Relaxed point defects in RhSiSe3 (R-3)

Each is one defect in a periodic cell, named by the atoms that it adds and removes. Nearby atoms may have rearranged, and its site needn't be the most stable one. Unless it was free, the lattice is the bulk crystal's, which may come from another functional.

One interstitial H atom (HRh10Se30Si10, charge +1), relaxed in HSE06:
51
Lattice="0 -7.1657 -6.3696 9.3085 -5.3743 0 -3.1028 -8.9571 6.3696" pbc="T T T"
Se 1.938 -10.955 -4.771
Se 5.421 -8.986 -4.775
Se 8.465 -14.352 -4.723
Se 5.095 -12.371 -4.741
Se 8.167 -10.906 -4.743
Se 2.023 -7.071 -4.513
Si 3.192 -9.114 -4.315
Rh 3.107 -12.554 -3.215
Rh 0.002 -10.755 -3.173
Rh 6.212 -10.754 -3.176
Rh -0.028 -7.166 -3.186
Si 0.018 -14.335 -2.107
Si 6.202 -14.344 -2.072
Si 3.101 -8.95 -2.078
Si -0.006 -3.575 -2.079
Se 4.217 -10.923 -1.657
Se 7.035 -8.933 -1.652
Se 7.335 -16.308 -1.64
Se 3.935 -14.309 -1.638
Se 1.154 -12.387 -1.645
Se 7.346 -12.376 -1.64
Se 0.833 -8.946 -1.637
Se 4.263 -7.003 -1.649
Se 1.115 -5.536 -1.624
H -1.353 -15.618 0.45
Se 5.096 -15.938 1.618
Se 1.971 -14.471 1.625
Se -0.827 -12.551 1.616
Se 5.389 -12.553 1.621
Se 1.996 -10.557 1.625
Se -1.137 -9.116 1.611
Se 5.066 -9.132 1.639
Se 2.288 -7.195 1.623
Se -1.115 -5.192 1.628
Si 0.013 -7.166 2.041
Si 6.214 -17.905 2.064
Si 3.124 -12.52 2.054
Si 6.2 -7.173 2.075
Rh 3.112 -16.122 3.144
Rh 0.012 -10.742 3.149
Rh 0.017 -14.301 3.2
Rh 6.216 -14.331 3.18
Rh 6.215 -10.75 3.164
Rh 3.112 -8.959 3.199
Si 3.121 -12.543 4.277
Se 4.229 -14.52 4.707
Se 0.842 -12.515 4.706
Se -1.948 -10.585 4.711
Se 4.259 -10.593 4.732
Se 1.123 -9.14 4.72
Se -2.246 -7.167 4.72

One interstitial H atom (HRh10Se30Si10, atomic moments summing to 0.7 μB), relaxed in HSE06:
51
Lattice="0 -7.1657 -6.3696 9.3085 -5.3743 0 -3.1028 -8.9571 6.3696" pbc="T T T"
H 3.131 -8.935 -6.245
Si 3.11 -8.954 -4.757
Se 8.478 -14.349 -4.692
Se 5.089 -12.368 -4.701
Se 1.911 -10.988 -4.652
Se 8.169 -10.901 -4.704
Se 5.477 -8.98 -4.647
Se 1.931 -6.907 -4.646
Rh 3.096 -12.566 -3.177
Rh -0.007 -7.151 -3.162
Rh -0.013 -10.769 -3.137
Rh 6.221 -10.756 -3.133
Rh 3.099 -5.361 -3.143
Si 3.102 -8.964 -2.366
Si -0.008 -14.334 -2.056
Si 6.2 -14.347 -2.034
Si 0.002 -3.58 -2.048
Se 4.18 -10.871 -1.719
Se 0.908 -8.947 -1.716
Se 4.217 -7.073 -1.721
Se 7.31 -16.311 -1.597
Se 3.94 -14.33 -1.603
Se 1.142 -12.395 -1.602
Se 7.337 -12.411 -1.573
Se 7.05 -8.939 -1.605
Se 1.121 -5.541 -1.595
Se 5.105 -15.936 1.66
Se 1.958 -14.493 1.661
Se 5.366 -12.551 1.652
Se -0.828 -12.54 1.665
Se 1.98 -10.571 1.658
Se -1.142 -9.119 1.656
Se 5.065 -9.12 1.653
Se 2.268 -7.2 1.652
Se -1.133 -5.205 1.658
Si 6.216 -17.906 2.099
Si 3.102 -12.537 2.098
Si 0 -7.166 2.09
Si 6.209 -7.172 2.109
Rh 3.127 -16.122 3.192
Rh 6.204 -14.323 3.218
Rh 6.202 -10.752 3.194
Rh 0.004 -10.743 3.197
Rh 3.103 -8.959 3.218
Si 3.107 -12.536 4.321
Se -1.97 -10.576 4.744
Se 1.13 -9.124 4.741
Se 4.225 -14.493 4.767
Se 0.846 -12.524 4.757
Se 4.245 -10.585 4.76
Se -2.271 -7.15 4.76

One interstitial H atom (HRh10Se30Si10, charge -1), relaxed in HSE06:
51
Lattice="0 -7.1657 -6.3696 9.3085 -5.3743 0 -3.1028 -8.9571 6.3696" pbc="T T T"
H 3.123 -8.931 -6.152
Se 8.485 -14.352 -4.702
Se 5.092 -12.361 -4.699
Se 1.896 -11.025 -4.696
Se 8.169 -10.901 -4.706
Si 3.109 -8.953 -4.663
Se 5.518 -8.977 -4.678
Se 1.916 -6.866 -4.685
Rh 3.093 -12.575 -3.188
Rh -0.019 -10.781 -3.156
Rh -0.015 -7.144 -3.177
Rh 6.236 -10.757 -3.138
Rh 3.094 -5.347 -3.145
Si 3.1 -8.966 -2.372
Si -0.003 -14.333 -2.063
Si 6.202 -14.349 -2.036
Si 0 -3.582 -2.048
Se 4.177 -10.872 -1.706
Se 0.908 -8.953 -1.712
Se 4.212 -7.074 -1.704
Se 7.306 -16.313 -1.602
Se 3.945 -14.333 -1.604
Se 1.142 -12.394 -1.616
Se 7.336 -12.423 -1.564
Se 7.05 -8.938 -1.606
Se 1.115 -5.547 -1.608
Se 5.359 -12.555 1.648
Se 5.067 -9.109 1.645
Se 2.266 -7.202 1.641
Se -1.14 -5.213 1.647
Se 5.105 -15.939 1.66
Se 1.954 -14.5 1.667
Se -0.828 -12.532 1.669
Se 1.979 -10.578 1.658
Se -1.14 -9.121 1.657
Si 6.214 -17.909 2.1
Si 3.097 -12.545 2.103
Si 0.001 -7.165 2.083
Si 6.217 -7.164 2.107
Rh 3.139 -16.12 3.193
Rh 6.204 -14.325 3.218
Rh 6.2 -10.752 3.184
Rh 0.005 -10.743 3.205
Rh 3.102 -8.957 3.212
Si 3.105 -12.531 4.327
Se -1.971 -10.577 4.748
Se 1.136 -9.119 4.747
Se 4.225 -14.483 4.775
Se 0.851 -12.52 4.775
Se 4.25 -10.581 4.752
Se -2.27 -7.145 4.75
